Relaxed point defects in GaAgCdTe3 (Cc)

Each is one defect in a periodic cell, named by the atoms that it adds and removes. Nearby atoms may have rearranged, and its site needn't be the most stable one. Unless it was free, the lattice is the bulk crystal's, which may come from another functional.

One Te vacancy (Ag8Cd8Ga8Te23, charge +2), relaxed in r2SCAN+rVV10:
47
Lattice="-6.2825 -6.7896 7.1909 6.2825 -6.7896 -7.1909 9.0531 -6.7896 7.4187" pbc="T T T"
Ga 5.081 -7.838 -3.496
Te 3.829 -10.05 -2.778
Te 7.567 -7.917 -2.825
Te 3.722 -5.772 -2.56
Cd 4.218 -9.587 -0.087
Ag 7.588 -7.995 -0.056
Ga 7.796 -12.551 0.143
Ga 3.871 -5.691 0.129
Cd 11.361 -10.083 0.166
Te 6.339 -5.727 0.871
Te 2.588 -3.556 0.902
Te 10.228 -12.493 0.974
Te 6.595 -10.365 0.974
Te 2.47 -7.772 1.065
Ag -1.229 -5.569 3.617
Ag 6.379 -5.591 3.602
Ag 10.249 -12.422 3.708
Cd -1.373 -10.186 3.672
Ga 2.701 -7.882 3.747
Cd 2.592 -3.505 3.708
Ga 6.502 -14.698 3.812
Cd 6.377 -10.194 3.773
Ag 2.61 -12.395 4.222
Te 1.358 -10.037 4.39
Te 5.139 -7.853 4.544
Te -2.598 -7.788 4.45
Te 5.253 -16.862 4.554
Te 8.944 -14.64 4.616
Te 9.075 -10.1 4.563
Te 1.308 -5.821 4.683
Te 5.236 -12.569 4.791
Ag -2.178 -8.393 7.031
Ga 8.391 -19.335 7.243
Cd 1.307 -10.164 7.223
Ag 8.964 -14.738 7.336
Cd 9.021 -10.247 7.332
Ag 5.133 -8.002 7.286
Ga 5.293 -12.491 7.475
Te 3.979 -10.328 8.15
Te 7.808 -17.065 8.249
Te 7.733 -12.502 8.306
Te 0.121 -7.791 8.318
Te 3.853 -14.541 8.365
Te 7.702 -7.932 8.413
Cd 3.907 -10.144 10.942
Ga 4.012 -14.718 11.045
Te 2.674 -12.552 11.908

One Te vacancy (Ag8Cd8Ga8Te23, charge -2), relaxed in r2SCAN+rVV10:
47
Lattice="-6.2825 -6.7896 7.1909 6.2825 -6.7896 -7.1909 9.0531 -6.7896 7.4187" pbc="T T T"
Ga 5.09 -7.9 -3.625
Te 3.868 -10.118 -2.763
Te 7.489 -8.021 -2.603
Te 3.681 -5.894 -2.646
Ga 7.703 -12.554 0.037
Ga -0.039 -12.555 0.113
Cd 11.272 -10.172 0.065
Cd 3.861 -10.15 0.07
Cd 1.5 -3.368 0.123
Ag 7.488 -7.849 0.213
Ga 3.321 -5.476 0.151
Te 2.454 -12.436 0.903
Te 5.98 -5.647 0.917
Te 10.153 -12.579 0.954
Te 6.548 -10.358 1
Te 2.475 -7.933 1.099
Cd 2.778 -2.402 2.54
Ag -1.156 -5.696 3.55
Cd -1.388 -10.307 3.597
Ag 2.491 -12.51 3.711
Ag 10.157 -12.38 3.699
Ag 6.285 -5.583 3.687
Ga 6.467 -14.731 3.798
Ga 2.587 -7.909 3.785
Cd 6.492 -10.257 3.855
Te 4.972 -16.799 4.397
Te 1.319 -10.111 4.518
Te -2.565 -7.905 4.538
Te 8.905 -14.69 4.649
Te 5.095 -7.942 4.579
Te 1.462 -5.627 4.562
Te 5.143 -12.593 4.78
Te 9.187 -10.064 4.863
Cd 1.221 -10.251 7.343
Ag -2.779 -8.144 7.302
Ag 5.326 -8.033 7.377
Ag 8.91 -14.722 7.48
Ga 5.437 -12.447 7.493
Te 7.7 -17.127 8.172
Te 7.929 -12.241 8.195
Te 3.971 -10.337 8.173
Te 7.956 -8.078 8.313
Te -0.026 -7.812 8.264
Te 3.92 -14.523 8.37
Cd 3.941 -10.238 11.007
Ga 4.026 -14.697 11.075
Te 2.62 -12.584 11.991

One Te vacancy (Ag8Cd8Ga8Te23, charge +1, atomic moments summing to 0.7 μB), relaxed in r2SCAN+rVV10:
47
Lattice="-6.2825 -6.7896 7.1909 6.2825 -6.7896 -7.1909 9.0531 -6.7896 7.4187" pbc="T T T"
Ga 5.069 -7.926 -3.497
Te 3.79 -10.098 -2.748
Te 7.552 -7.953 -2.729
Te 3.751 -5.822 -2.529
Ga 13.501 -12.597 -0.428
Cd 4.179 -9.623 -0.06
Ag 7.497 -7.997 0.024
Ga 7.823 -12.57 0.138
Ga 3.886 -5.688 0.151
Te 10.277 -12.426 0.941
Te 2.549 -3.574 0.89
Te 6.571 -10.412 0.997
Te 6.34 -5.691 0.979
Te 2.447 -7.77 1.066
Te 14.359 -14.579 1.306
Cd -1.43 -10.225 3.602
Ag -1.225 -5.59 3.627
Ag 10.283 -12.405 3.689
Ga 2.689 -7.915 3.745
Cd 2.614 -3.483 3.692
Ga 6.525 -14.702 3.806
Cd 6.441 -10.22 3.81
Ag 6.55 -5.568 3.764
Ag 2.583 -12.419 4.239
Te 1.322 -10.058 4.386
Te -2.593 -7.83 4.442
Te 5.148 -7.871 4.507
Te 5.263 -16.845 4.59
Te 8.974 -14.634 4.593
Te 9.127 -10.079 4.596
Te 1.331 -5.817 4.677
Te 5.229 -12.581 4.787
Ag -2.183 -8.424 7.033
Cd 1.368 -10.194 7.224
Ag 8.897 -14.848 7.313
Ag 5.508 -7.852 7.308
Cd 5.2 -16.706 7.447
Cd 8.909 -10.237 7.386
Ga 5.287 -12.458 7.483
Te 4.097 -10.174 8.029
Te 7.86 -17.209 8.232
Te 7.726 -12.566 8.302
Te 0.139 -7.817 8.306
Te 3.796 -14.482 8.356
Cd 3.886 -10.149 10.821
Ga 4 -14.65 11.023
Te 2.868 -12.506 11.987

One Te vacancy (Ag8Cd8Ga8Te23, charge -1, atomic moments summing to 0.6 μB), relaxed in r2SCAN+rVV10:
47
Lattice="-6.2825 -6.7896 7.1909 6.2825 -6.7896 -7.1909 9.0531 -6.7896 7.4187" pbc="T T T"
Ga 5.097 -7.906 -3.581
Te 3.867 -10.112 -2.748
Te 3.664 -5.834 -2.679
Te 7.521 -8.022 -2.617
Ga 7.688 -12.52 0.011
Ga -0.021 -12.545 0.106
Cd 11.252 -10.186 0.061
Cd 3.841 -10.148 0.08
Ga 3.49 -5.473 0.083
Ag 7.514 -7.859 0.207
Cd 1.272 -3.471 0.179
Te 2.46 -12.486 0.932
Te 6.055 -5.606 0.878
Te 10.125 -12.583 0.953
Te 6.531 -10.345 1.003
Te 2.481 -7.834 1.065
Cd 2.683 -2.762 2.652
Cd -1.359 -10.251 3.567
Ag -1.176 -5.719 3.614
Ag 2.466 -12.474 3.747
Ag 10.104 -12.37 3.698
Ag 6.322 -5.594 3.66
Ga 6.475 -14.724 3.767
Ga 2.623 -7.84 3.757
Cd 6.486 -10.271 3.858
Te 5.016 -16.822 4.38
Te 1.346 -10.04 4.474
Te 1.478 -5.565 4.53
Te -2.574 -7.922 4.608
Te 5.113 -7.93 4.557
Te 8.899 -14.695 4.651
Te 5.141 -12.603 4.774
Te 9.166 -10.051 4.861
Cd 1.287 -10.193 7.299
Ag 5.332 -8.006 7.345
Ag -2.864 -8.287 7.395
Ag 8.878 -14.705 7.487
Ga 5.449 -12.428 7.471
Te 7.695 -17.131 8.151
Te 4.003 -10.316 8.163
Te -0.044 -7.811 8.232
Te 7.926 -12.238 8.253
Te 7.948 -8.053 8.347
Te 3.947 -14.52 8.376
Cd 3.946 -10.228 10.996
Ga 4.041 -14.693 11.081
Te 2.638 -12.582 11.984

One Ga vacancy (Ag8Cd8Ga7Te24, charge -3), relaxed in r2SCAN+rVV10:
47
Lattice="-6.2825 -6.7896 7.1909 6.2825 -6.7896 -7.1909 9.0531 -6.7896 7.4187" pbc="T T T"
Ga 5.042 -7.937 -3.619
Te 3.804 -10.06 -2.699
Te 7.511 -7.873 -2.707
Te 3.774 -5.769 -2.587
Ag 7.616 -7.915 0.042
Ga 3.825 -5.698 0.098
Ga 7.751 -12.482 0.191
Cd 3.779 -10.354 0.151
Te 2.25 -12.455 0.828
Te 2.587 -3.484 0.813
Te 6.506 -10.284 0.933
Te 6.294 -5.67 0.934
Te 10.209 -12.456 0.959
Te 2.527 -7.847 1.033
Te 14.136 -14.376 1.225
Cd -1.357 -10.149 3.39
Ag 2.599 -12.416 3.512
Ag -1.324 -5.611 3.578
Cd 2.543 -3.389 3.63
Ag 10.225 -12.416 3.741
Ga 2.663 -7.907 3.726
Ag 6.522 -5.628 3.697
Ga 6.517 -14.693 3.809
Cd 6.421 -10.208 3.759
Te 5.231 -16.867 4.54
Te 1.358 -10.072 4.452
Te -2.6 -7.899 4.468
Te 8.969 -14.717 4.626
Te 9.097 -10.041 4.63
Te 5.11 -7.87 4.59
Te 5.137 -12.58 4.734
Te 1.305 -5.778 4.672
Cd 1.34 -10.15 7.259
Ag -2.563 -7.808 7.286
Cd 5.356 -16.88 7.416
Ag 8.888 -14.909 7.447
Ga 5.298 -12.499 7.435
Ag 5.325 -7.968 7.409
Cd 8.847 -10.001 7.496
Te 7.941 -17.37 8.12
Te 4.029 -10.304 8.149
Te 7.762 -12.497 8.218
Te 3.917 -14.598 8.314
Te 0.085 -7.801 8.299
Ga 3.986 -14.565 11.024
Cd 3.876 -10.372 10.99
Te 2.693 -12.619 12.104

One Ga vacancy (Ag8Cd8Ga7Te24, charge -2, atomic moments summing to 0.7 μB), relaxed in r2SCAN+rVV10:
47
Lattice="-6.2825 -6.7896 7.1909 6.2825 -6.7896 -7.1909 9.0531 -6.7896 7.4187" pbc="T T T"
Ga 5.026 -7.931 -3.603
Te 3.798 -10.08 -2.723
Te 7.508 -7.895 -2.712
Te 3.777 -5.767 -2.568
Ag 7.61 -7.935 0.046
Cd 3.73 -10.329 0.106
Ga 3.845 -5.696 0.119
Ga 7.746 -12.482 0.171
Te 2.587 -3.488 0.815
Te 2.251 -12.482 0.894
Te 6.46 -10.303 0.904
Te 10.208 -12.45 0.958
Te 2.516 -7.832 1.036
Te 6.323 -5.682 0.955
Te 14.142 -14.384 1.238
Cd -1.354 -10.169 3.388
Ag 2.562 -12.421 3.632
Ag -1.319 -5.623 3.553
Cd 2.562 -3.408 3.629
Ag 10.24 -12.411 3.738
Cd 6.439 -10.187 3.736
Ga 2.677 -7.893 3.726
Ag 6.547 -5.62 3.732
Ga 6.511 -14.694 3.796
Te 1.355 -10.051 4.446
Te 5.245 -16.868 4.547
Te -2.585 -7.905 4.451
Te 8.964 -14.702 4.612
Te 9.103 -10.044 4.632
Te 5.127 -7.863 4.591
Te 5.15 -12.564 4.706
Te 1.302 -5.778 4.657
Ag -2.568 -7.801 7.246
Cd 1.335 -10.156 7.259
Cd 5.361 -16.884 7.42
Ag 8.889 -14.906 7.425
Ga 5.266 -12.494 7.43
Ag 5.324 -7.955 7.41
Cd 8.84 -10.018 7.501
Te 7.965 -17.367 8.117
Te 4.024 -10.288 8.144
Te 7.737 -12.51 8.197
Te 3.91 -14.605 8.319
Te 0.065 -7.793 8.278
Ga 3.992 -14.574 11.037
Cd 3.867 -10.351 10.979
Te 2.746 -12.607 12.148

One interstitial Te atom (Ag8Cd8Ga8Te25, charge -2), loosely relaxed in r2SCAN+rVV10:
49
Lattice="-6.2825 -6.7896 7.1909 6.2825 -6.7896 -7.1909 9.0531 -6.7896 7.4187" pbc="T T T"
Ga 5.031 -7.873 -3.329
Te 3.411 -5.813 -2.769
Te 3.88 -10.128 -2.649
Te 7.502 -7.839 -2.548
Ga 3.463 -5.81 -0.093
Ga 7.62 -12.427 0.202
Cd 3.722 -10.182 0.166
Ag 7.501 -7.846 0.269
Te 5.916 -5.547 0.286
Ga 0.322 -12.63 0.468
Te 2.458 -3.533 0.829
Te 10.09 -12.282 0.958
Te 6.41 -10.26 1.057
Te 2.306 -7.877 1.062
Te 2.756 -12.542 1.289
Te 14.062 -14.56 1.427
Ag 5.55 -5.409 2.999
Ga 7.085 -15.817 3.308
Ag -1.298 -5.685 3.602
Cd 2.398 -3.359 3.622
Ag 9.854 -12.221 3.676
Cd -1.359 -10.275 3.745
Ga 2.627 -7.845 3.746
Cd 6.114 -10.382 3.925
Ag 2.806 -12.422 4.067
Te 5.151 -7.747 4.29
Te 1.414 -10.065 4.446
Te -2.601 -7.922 4.53
Te 9.011 -14.664 4.593
Te 5.04 -16.789 4.657
Te 8.864 -9.892 4.678
Te 1.256 -5.755 4.699
Te 5.371 -12.903 4.801
Ag 5.542 -7.208 6.958
Cd 1.98 -10.006 7.169
Ag 8.825 -14.971 7.307
Ag -2.505 -8 7.276
Ga 5.348 -12.417 7.363
Cd 5.117 -16.659 7.506
Cd 8.811 -10.171 7.479
Te 4.813 -9.874 7.646
Te 0.174 -7.92 8.122
Te 7.767 -12.621 8.291
Te 7.797 -17.253 8.371
Te 3.824 -14.337 8.551
Te 1.945 -11.294 9.68
Cd 4.274 -9.892 10.501
Ga 3.939 -14.487 11.318
Te 2.901 -12.424 12.545

One interstitial Te atom (Ag8Cd8Ga8Te25, charge -1, atomic moments summing to 0.6 μB), loosely relaxed in r2SCAN+rVV10:
49
Lattice="-6.2825 -6.7896 7.1909 6.2825 -6.7896 -7.1909 9.0531 -6.7896 7.4187" pbc="T T T"
Ga 5.051 -7.831 -3.395
Te 3.452 -5.815 -2.678
Te 3.971 -10.093 -2.64
Te 7.523 -7.809 -2.616
Ga 3.444 -5.822 0.023
Ga 7.667 -12.398 0.201
Cd 3.813 -10.12 0.162
Ag 7.57 -7.862 0.183
Te 5.945 -5.609 0.248
Ga 0.331 -12.528 0.37
Te 2.491 -3.513 0.85
Te 10.132 -12.324 0.96
Te 6.481 -10.229 1.049
Te 2.267 -7.905 1.074
Te 2.75 -12.479 1.208
Te 14.107 -14.506 1.351
Ag 5.534 -5.529 3.019
Ga 6.99 -15.732 3.303
Ag -1.271 -5.667 3.59
Cd 2.37 -3.373 3.638
Ag 9.933 -12.298 3.679
Ga 2.598 -7.885 3.746
Cd -1.371 -10.27 3.759
Cd 6.216 -10.406 3.882
Ag 2.825 -12.403 3.982
Te 5.112 -7.844 4.34
Te 1.402 -10.095 4.479
Te -2.594 -7.891 4.498
Te 5.025 -16.848 4.643
Te 8.969 -14.702 4.607
Te 8.94 -9.934 4.66
Te 1.269 -5.775 4.706
Te 5.361 -12.86 4.826
Ag 5.477 -7.393 7.016
Cd 2.025 -9.751 7.147
Ag -2.554 -7.969 7.231
Ag 8.757 -14.925 7.323
Ga 5.356 -12.372 7.379
Cd 5.115 -16.691 7.476
Cd 8.858 -10.132 7.467
Te 4.735 -9.907 8.023
Te 0.118 -7.825 8.128
Te 7.778 -12.558 8.286
Te 7.791 -17.23 8.374
Te 3.85 -14.343 8.492
Te 1.711 -11.255 9.518
Cd 4.155 -10.149 10.91
Ga 3.969 -14.528 11.218
Te 2.841 -12.455 12.403

One interstitial Ag atom (Ag9Cd8Ga8Te24, charge +1), loosely relaxed in r2SCAN+rVV10:
49
Lattice="-6.2825 -6.7896 7.1909 6.2825 -6.7896 -7.1909 9.0531 -6.7896 7.4187" pbc="T T T"
Ag 7.752 -7.94 -5.353
Ga 5.051 -7.863 -3.488
Te 3.839 -10.079 -2.83
Te 3.72 -5.753 -2.596
Te 7.5 -7.925 -2.539
Ga 0.03 -12.383 0.002
Cd 3.936 -9.963 -0.046
Cd 11.424 -10.18 0.133
Ga 3.96 -5.79 0.061
Ga 7.739 -12.548 0.163
Ag 7.705 -7.979 0.304
Te 2.532 -12.305 0.749
Te 6.516 -10.351 0.929
Te 6.386 -5.674 0.888
Te 2.624 -3.645 0.881
Te 10.188 -12.52 0.992
Te 2.507 -7.788 1.03
Ag 2.501 -12.496 3.545
Cd -1.274 -10.187 3.616
Ag -1.293 -5.672 3.581
Ag 6.379 -5.588 3.636
Ag 10.19 -12.392 3.74
Cd 6.361 -10.274 3.743
Ga 2.682 -7.91 3.724
Cd 2.534 -3.507 3.733
Ga 6.489 -14.667 3.794
Te 1.422 -10.095 4.436
Te 5.22 -16.846 4.522
Te -2.568 -7.896 4.525
Te 5.142 -7.883 4.486
Te 8.934 -14.665 4.606
Te 9.05 -10.049 4.593
Te 5.079 -12.604 4.72
Te 1.276 -5.852 4.681
Cd 1.346 -10.101 7.24
Ag 5.091 -7.993 7.214
Ag -2.574 -7.981 7.292
Ag 8.98 -14.724 7.35
Ga 5.275 -12.481 7.406
Cd 8.988 -10.158 7.386
Te 7.811 -17.047 8.223
Te 7.715 -12.469 8.247
Te 4.009 -10.313 8.156
Te 0.045 -7.807 8.298
Te 3.998 -14.597 8.398
Te 7.728 -7.737 8.401
Cd 3.899 -10.215 10.964
Ga 4.054 -14.666 11.083
Te 2.652 -12.569 11.949

One interstitial Cd atom (Ag8Cd9Ga8Te24, charge +2), loosely relaxed in r2SCAN+rVV10:
49
Lattice="-6.2825 -6.7896 7.1909 6.2825 -6.7896 -7.1909 9.0531 -6.7896 7.4187" pbc="T T T"
Ga 5.072 -7.922 -3.545
Te 3.802 -10.099 -2.861
Te 7.534 -7.9 -2.789
Te 3.722 -5.817 -2.647
Ag 12.672 -12.427 -0.727
Cd 3.74 -10.152 -0.065
Ag 7.579 -8.053 -0.051
Ga 3.795 -5.733 0.03
Ga 0.089 -12.529 0.074
Ga 7.671 -12.526 0.052
Cd 11.278 -10.021 0.162
Te 6.316 -5.714 0.722
Te 2.539 -12.508 0.8
Te 6.418 -10.356 0.811
Te 2.601 -3.539 0.768
Te 10.129 -12.496 0.913
Te 2.478 -7.833 0.967
Ag 2.508 -12.413 3.54
Cd -1.364 -10.244 3.547
Ag -1.323 -5.635 3.479
Cd 6.286 -5.628 3.477
Cd 6.398 -10.329 3.601
Ga 2.57 -7.896 3.638
Cd 2.438 -3.474 3.556
Ga 6.502 -14.637 3.683
Ag 10.232 -12.44 3.676
Te -2.6 -7.889 4.349
Te 1.343 -10.082 4.369
Te 5.148 -16.798 4.474
Te 8.92 -14.675 4.54
Te 9.045 -10.102 4.487
Te 5.059 -7.982 4.46
Te 5.073 -12.605 4.646
Te 1.239 -5.814 4.581
Ag -2.539 -8.004 7.087
Cd 1.301 -10.096 7.169
Ag 8.967 -14.785 7.288
Ga 5.283 -12.483 7.317
Cd 8.991 -10.218 7.286
Ag 5.171 -8.034 7.263
Te 7.788 -17.128 8.134
Te 3.963 -10.335 8.057
Te 7.708 -12.519 8.158
Te 0.023 -7.805 8.207
Te 3.817 -14.491 8.293
Te 7.77 -7.863 8.355
Cd 3.912 -10.181 10.853
Ga 4.014 -14.726 10.96
Te 2.691 -12.575 11.923

Te in place of one Ag atom (Ag7Cd8Ga8Te25, charge +3), loosely relaxed in r2SCAN+rVV10:
48
Lattice="-6.2825 -6.7896 7.1909 6.2825 -6.7896 -7.1909 9.0531 -6.7896 7.4187" pbc="T T T"
Ga 5.162 -7.843 -3.511
Te 3.869 -10.031 -2.836
Te 7.584 -7.883 -2.682
Te 3.773 -5.778 -2.564
Ga 0.15 -12.565 0.002
Cd 3.845 -10.203 -0.039
Ag 7.56 -7.967 0.045
Cd 11.227 -10.135 0.122
Ga 3.968 -5.636 0.112
Ga 7.701 -12.498 0.231
Te 2.543 -12.463 0.89
Te 6.471 -10.312 0.927
Te 2.647 -3.523 0.876
Te 10.175 -12.549 1.031
Te 6.395 -5.676 0.957
Te 2.799 -7.805 1.177
Ag 2.53 -12.412 3.627
Ga 6.284 -14.665 3.741
Cd -1.263 -10.181 3.712
Cd 6.348 -10.185 3.711
Ag -1.236 -5.611 3.677
Ag 6.387 -5.623 3.685
Cd 2.531 -3.434 3.673
Ag 10.287 -12.336 3.768
Ga 2.65 -7.864 3.891
Te 8.879 -14.65 4.341
Te -2.57 -7.863 4.437
Te 5.217 -16.887 4.543
Te 1.416 -10.068 4.488
Te 9.032 -10.051 4.566
Te 5.117 -7.855 4.585
Te 5.097 -12.531 4.721
Te 1.315 -5.762 4.743
Te 8.943 -14.778 7.199
Ag -2.533 -7.962 7.181
Cd 1.342 -10.143 7.29
Cd 9.099 -10.074 7.345
Ag 5.202 -7.97 7.311
Ga 5.141 -12.56 7.367
Te 4.058 -10.315 8.148
Te 7.686 -17.235 8.239
Te 7.642 -12.443 8.302
Te 0.039 -7.812 8.28
Te 3.826 -14.592 8.38
Te 7.757 -7.78 8.415
Ga 4.048 -14.677 11.049
Cd 3.984 -10.337 10.954
Te 2.659 -12.593 11.967

Ag in place of one Te atom (Ag9Cd8Ga8Te23, charge -1), relaxed in r2SCAN+rVV10:
48
Lattice="-6.2825 -6.7896 7.1909 6.2825 -6.7896 -7.1909 9.0531 -6.7896 7.4187" pbc="T T T"
Ga 5.153 -7.944 -3.558
Te 3.879 -10.154 -2.765
Te 7.576 -8.143 -2.672
Te 3.767 -5.97 -2.613
Ag 2.723 -3.2 -0.47
Cd 11.347 -10.209 -0.105
Ga 0.027 -12.477 0.042
Ga 7.74 -12.535 0.048
Cd 3.859 -10.019 0.047
Ag -0.026 -7.987 0.033
Ag 7.635 -8.016 0.158
Ga 3.652 -5.444 0.173
Cd 0.077 -3.347 0.256
Te 6.248 -5.776 0.894
Te 10.172 -12.507 0.969
Te 2.424 -12.256 0.999
Te 6.509 -10.393 0.988
Te 2.536 -7.784 1.093
Cd 2.478 -2.396 2.159
Cd -1.306 -10.424 3.552
Ag 6.31 -5.521 3.648
Ag 10.271 -12.51 3.71
Ga 6.468 -14.787 3.831
Ag 2.478 -12.532 3.819
Cd 6.443 -10.278 3.825
Ga 2.622 -7.879 3.771
Ag -1.153 -5.793 3.829
Te 4.891 -16.807 4.273
Te 1.357 -10.082 4.501
Te 5.135 -7.911 4.51
Te -2.58 -8.085 4.616
Te 1.499 -5.618 4.588
Te 8.918 -14.726 4.663
Te 5.157 -12.624 4.792
Te 9.172 -10.169 4.758
Cd 1.305 -10.291 7.308
Ag 5.143 -7.99 7.255
Ag -2.419 -7.608 7.411
Ga 5.335 -12.5 7.486
Te 7.723 -17.115 8.14
Te 4.019 -10.331 8.177
Te 0.151 -7.846 8.302
Te 3.98 -14.633 8.388
Te 7.784 -12.506 8.414
Te 7.717 -7.801 8.361
Cd 3.96 -10.253 11.002
Ga 4.03 -14.736 11.093
Te 2.642 -12.612 11.964

Ag in place of one Te atom (Ag9Cd8Ga8Te23, charge -3), relaxed in r2SCAN+rVV10:
48
Lattice="-6.2825 -6.7896 7.1909 6.2825 -6.7896 -7.1909 9.0531 -6.7896 7.4187" pbc="T T T"
Ga 4.899 -7.856 -3.587
Te 7.437 -7.78 -2.749
Te 3.833 -9.993 -2.516
Te 3.682 -5.741 -2.547
Ga 7.81 -12.394 0.039
Ga 0.644 -12.337 0.031
Ag 0.153 -8.08 0.031
Ag 7.519 -7.909 0.121
Ga 3.338 -5.78 0.346
Te 6.303 -10.36 0.634
Te 2.683 -2.995 0.724
Te 10.223 -12.406 0.909
Te 6.109 -5.68 0.852
Te 2.759 -8.523 0.957
Te 13.998 -14.402 1.176
Cd 3.332 -11.47 1.196
Ag 2.032 -13.903 1.732
Cd 6.495 -10.091 3.43
Ga 2.647 -8.018 3.533
Ag -1.263 -5.362 3.467
Cd 2.487 -3.323 3.512
Cd -1.449 -10.175 3.583
Ag 6.331 -5.596 3.583
Ga 6.544 -14.619 3.749
Ag 10.224 -12.38 3.686
Ag 2.671 -12.251 3.851
Te -2.557 -7.677 4.387
Te 5.194 -16.773 4.453
Te 9.102 -9.958 4.52
Te 5.079 -7.91 4.486
Te 1.383 -5.792 4.499
Te 8.981 -14.68 4.61
Te 1.259 -10.017 4.56
Te 5.292 -12.455 4.713
Ag -2.282 -7.336 7.121
Cd 5.233 -16.836 7.291
Ag 5.187 -7.931 7.257
Ga 5.47 -12.45 7.404
Cd 1.324 -10.275 7.378
Cd 9 -9.926 7.413
Te 7.971 -12.455 8.147
Te 4.092 -10.31 8.094
Te 7.824 -17.122 8.213
Te 0.253 -7.75 8.237
Te 3.936 -14.497 8.253
Cd 4.073 -10.215 10.923
Ga 4.027 -14.511 10.962
Te 2.628 -12.485 11.843

Ag in place of one Te atom (Ag9Cd8Ga8Te23, charge -2, atomic moments summing to 0.6 μB), loosely relaxed in r2SCAN+rVV10:
48
Lattice="-6.2825 -6.7896 7.1909 6.2825 -6.7896 -7.1909 9.0531 -6.7896 7.4187" pbc="T T T"
Ga 4.943 -7.862 -3.524
Te 7.5 -7.765 -2.772
Te 3.857 -10.001 -2.468
Te 3.721 -5.741 -2.518
Ga 7.785 -12.38 0.042
Ag 0.145 -8.039 0.008
Ga 0.408 -12.494 0.079
Ag 7.511 -7.952 0.108
Ga 3.479 -5.729 0.373
Te 6.259 -10.369 0.654
Te 2.67 -3.006 0.734
Te 10.204 -12.403 0.926
Te 2.75 -8.409 0.945
Te 6.22 -5.674 0.905
Cd 3.115 -11.361 1.027
Te 13.922 -14.494 1.202
Ag 1.913 -13.869 1.659
Cd 6.509 -10.085 3.433
Ga 2.671 -7.964 3.534
Ag -1.265 -5.35 3.471
Cd 2.522 -3.345 3.525
Cd -1.377 -10.215 3.585
Ga 6.554 -14.619 3.733
Ag 10.269 -12.377 3.705
Ag 6.411 -5.59 3.652
Ag 2.696 -12.244 3.79
Te -2.505 -7.711 4.349
Te 5.227 -16.778 4.457
Te 1.323 -10.005 4.534
Te 9.117 -9.972 4.522
Te 5.106 -7.895 4.483
Te 1.375 -5.781 4.507
Te 8.987 -14.664 4.599
Te 5.294 -12.452 4.677
Ag -2.367 -7.349 7.073
Ag 5.099 -7.933 7.238
Cd 5.247 -16.87 7.286
Ga 5.416 -12.452 7.389
Cd 1.316 -10.213 7.358
Cd 9.005 -9.98 7.394
Te 4.07 -10.312 8.135
Te 7.885 -17.144 8.191
Te 7.909 -12.463 8.15
Te 0.176 -7.713 8.221
Te 3.943 -14.526 8.264
Ga 4.074 -14.552 10.977
Cd 4.109 -10.186 10.96
Te 2.717 -12.499 11.934

Ag in place of one Ga atom (Ag9Cd8Ga7Te24, charge -2), relaxed in r2SCAN+rVV10:
48
Lattice="-6.2825 -6.7896 7.1909 6.2825 -6.7896 -7.1909 9.0531 -6.7896 7.4187" pbc="T T T"
Ga 5.045 -7.945 -3.554
Te 3.798 -10.074 -2.684
Te 7.514 -7.883 -2.724
Te 3.747 -5.781 -2.595
Ag 0.113 -12.537 0.023
Ag 7.61 -7.919 0.018
Cd 3.822 -10.234 0.134
Ga 3.824 -5.708 0.082
Ga 7.757 -12.485 0.187
Te 2.595 -3.511 0.828
Te 6.54 -10.284 0.928
Te 6.278 -5.688 0.894
Te 2.63 -12.495 1.007
Te 10.207 -12.46 0.967
Te 2.523 -7.83 1.039
Cd -1.386 -10.149 3.522
Ag -1.303 -5.606 3.606
Ag 6.388 -5.627 3.64
Cd 2.536 -3.41 3.639
Ag 2.601 -12.384 3.717
Ag 10.216 -12.385 3.735
Cd 6.414 -10.225 3.741
Ga 2.643 -7.897 3.73
Ga 6.534 -14.688 3.81
Te 5.223 -16.852 4.517
Te 1.33 -10.049 4.462
Te -2.619 -7.855 4.493
Te 5.095 -7.891 4.548
Te 8.989 -14.698 4.598
Te 9.086 -10.025 4.614
Te 1.302 -5.779 4.681
Te 5.181 -12.586 4.765
Cd 1.321 -10.171 7.261
Ag 5.153 -7.985 7.322
Ag -2.46 -7.943 7.261
Cd 5.226 -16.887 7.358
Ag 8.981 -14.765 7.367
Ga 5.317 -12.511 7.443
Cd 8.916 -10.074 7.452
Te 3.999 -10.345 8.111
Te 7.819 -17.067 8.209
Te 3.894 -14.581 8.303
Te 7.758 -12.482 8.264
Te 0.138 -7.809 8.312
Te 7.664 -7.812 8.459
Cd 3.92 -10.302 10.929
Ga 4.005 -14.593 10.994
Te 2.644 -12.58 11.881

Ag in place of one Ga atom (Ag9Cd8Ga7Te24, charge -1, atomic moments summing to 0.7 μB), relaxed in r2SCAN+rVV10:
48
Lattice="-6.2825 -6.7896 7.1909 6.2825 -6.7896 -7.1909 9.0531 -6.7896 7.4187" pbc="T T T"
Ga 5.029 -7.935 -3.524
Te 3.807 -10.09 -2.678
Te 7.521 -7.88 -2.738
Te 3.746 -5.776 -2.57
Ag 0.049 -12.526 0.027
Ag 7.62 -7.918 0.009
Cd 3.823 -10.228 0.145
Ga 3.829 -5.708 0.106
Ga 7.761 -12.489 0.173
Te 2.598 -3.506 0.832
Te 6.541 -10.285 0.91
Te 6.296 -5.702 0.909
Te 2.583 -12.515 0.965
Te 10.21 -12.464 0.964
Te 2.519 -7.83 1.043
Cd -1.383 -10.157 3.549
Ag -1.3 -5.609 3.584
Cd 2.545 -3.422 3.644
Ag 2.6 -12.406 3.701
Ag 10.228 -12.387 3.725
Cd 6.429 -10.209 3.727
Ga 2.651 -7.892 3.731
Ag 6.398 -5.624 3.658
Ga 6.527 -14.696 3.798
Te 1.347 -10.065 4.435
Te 5.228 -16.855 4.525
Te 5.106 -7.887 4.549
Te -2.608 -7.841 4.5
Te 8.982 -14.679 4.596
Te 9.093 -10.038 4.623
Te 5.185 -12.575 4.733
Te 1.299 -5.783 4.669
Cd 1.327 -10.187 7.249
Ag 5.155 -7.984 7.319
Ag -2.451 -7.94 7.258
Cd 5.214 -16.889 7.364
Ag 8.987 -14.763 7.354
Ga 5.291 -12.502 7.44
Cd 8.915 -10.085 7.46
Te 3.995 -10.332 8.12
Te 7.807 -17.039 8.231
Te 7.738 -12.493 8.247
Te 3.89 -14.577 8.318
Te 0.147 -7.817 8.292
Te 7.66 -7.826 8.481
Cd 3.928 -10.268 10.936
Ga 4.001 -14.607 11.018
Te 2.667 -12.559 11.889
